Cubic W6IrNi from first principles

This crystal was modelled from Nb6IrNi (Pm-3; itself a constructed crystal) by replacing Nb by W.

Method
The geometry is from r2SCAN (our DFT code, 500 eV cutoff) under symmetry constraints. Values from the hybrid HSE06 (our DFT code), PBEsol (our DFT code) and the machine-learned potential MACE-MPA-0 follow a separate relaxation.

Computing times, on virtual CPUs of a shared AMD EPYC server
Method | k-points | One run
r2SCAN (our DFT code) | 7×7×7 | 27 s on 1 CPU
PBEsol (our DFT code) | 7×7×7 | 16 s on 1 CPU
SCAN (VASP) | 7×7×7 | not given
OFR2 (VASP) | 7×7×7 | not given
HSE06 (our DFT code) | 6×6×6 | 45 s on 4 CPUs
MACE-MPA-0 | n/a | under 1 s on 1 CPU
One run is the wall time to compute the 8-atom cell from scratch, at fixed geometry with those k-points, plus any analysis of its bands, orbitals and charges, which differs between methods.

The properties listed below are for a state with no moment on Ni. HSE06 tends to make a metal's bands too wide and its moments too large, so a GGA is often nearer to measurement. The density of states is a broadened average over interpolated bands, and can be 20% or more from the value at the Fermi level itself.

Properties
Property | Method and value
Formation energy (eV/atom) | r2SCAN gives 0.089, HSE06 gives 0.155, PBEsol gives 0.056, MACE-MPA-0 gives 0.019
Volume per atom (Å³) | r2SCAN gives 15.12, HSE06 gives 15.01, PBEsol gives 14.95, MACE-MPA-0 gives 15.07
Bulk modulus (GPa) | PBEsol gives 317, MACE-MPA-0 gives 326
Density of states at E_F (states/eV per atom) | r2SCAN gives 1.13, HSE06 gives 0.91, PBEsol gives 1.18

It has no band gap in r2SCAN, and the states at the Fermi level are mainly W d. It has none in HSE06 either.

Stability
At 0 K, PBEsol finds an imaginary vibration in a supercell of 64 atoms, which may only come from too few k-points, though PBEsol in the program GPAW finds no imaginary vibration at the zone centre. In r2SCAN it is unstable against its elements.

Structure
data_W6IrNi
_symmetry_space_group_name_H-M 'Pm-3'
_symmetry_Int_Tables_number 200
_cell_length_a 4.946
_cell_length_b 4.946
_cell_length_c 4.946
_cell_angle_alpha 90
_cell_angle_beta 90
_cell_angle_gamma 90
loop_
_atom_site_label
_atom_site_fract_x
_atom_site_fract_y
_atom_site_fract_z
Ni1 0 0 0
W1 0 0.5 0.2491
Ir1 0.5 0.5 0.5